Relaxed surfaces of AcBaSiO3N (Pnma)

Miller indices refer to the conventional cell with roughly a = 7.7 Å, b = 5.6 Å, c = 9.9 Å. A slab's termination, or an adsorbate's site, needn't be the most stable one. Unless it was free, the lattice is the bulk crystal's, which may come from another functional.

A (001) slab (4 Ac, 4 Ba, 4 N, 12 O and 4 Si atoms), relaxed in r2SCAN:
28
Lattice="5.5815 0 0 0 7.6644 0 0 0 24.2624" pbc="T T F"
Ac 1.395 4.126 8.079
O 2.826 6.184 8.301
O 5.546 6.184 8.301
Ba 4.186 1.03 8.668
N 4.186 3.793 8.741
O 1.395 1.713 8.773
Si 4.186 5.486 8.878
Si 1.395 2.133 10.378
O 4.186 6.029 10.507
N 1.395 3.819 10.569
Ba 1.395 6.577 10.612
O 0.047 1.436 11.049
O 2.744 1.436 11.049
Ac 4.186 3.695 11.424
Ac 4.186 7.527 12.838
O 0.047 5.268 13.214
O 2.744 5.268 13.214
Ba 1.395 2.745 13.65
N 1.395 7.651 13.693
O 4.186 2.196 13.755
Si 1.395 5.966 13.884
Si 4.186 1.654 15.385
O 1.395 5.545 15.489
N 4.186 7.625 15.521
Ba 4.186 4.862 15.594
O 2.826 2.352 15.961
O 5.546 2.352 15.961
Ac 1.395 0.294 16.183

A (001) slab with H added as an adsorbate (4 Ac, 4 Ba, 1 H, 4 N, 12 O and 4 Si atoms, net moment 1 μB), relaxed in r2SCAN with the first 15 atoms held:
29
Lattice="5.5815 0 0 0 7.6644 0 0 0 24.2624" pbc="T T F"
Ac 1.395 4.126 6.829
O 2.826 6.184 7.051
O 5.546 6.184 7.051
Ba 4.186 1.03 7.418
O 1.395 1.713 7.523
N 4.186 3.793 7.491
Si 4.186 5.486 7.628
Si 1.395 2.133 9.128
N 1.395 3.819 9.319
O 4.186 6.029 9.257
Ba 1.395 6.577 9.362
O 0.047 1.436 9.799
O 2.744 1.436 9.799
Ac 4.186 3.695 10.174
Ac 4.186 7.527 11.588
O 0.044 5.339 12.036
O 2.739 5.346 12.035
Ba 1.392 2.805 12.387
N 1.383 0.073 12.512
O 4.183 2.199 12.476
Si 1.391 6.054 12.707
Si 4.181 1.823 14.097
N 4.175 0.106 14.285
O 1.392 5.672 14.318
Ba 4.182 4.923 14.579
O 2.824 2.467 14.692
O 5.537 2.463 14.696
Ac 1.392 0.398 15.075
H 4.185 7.554 15.308
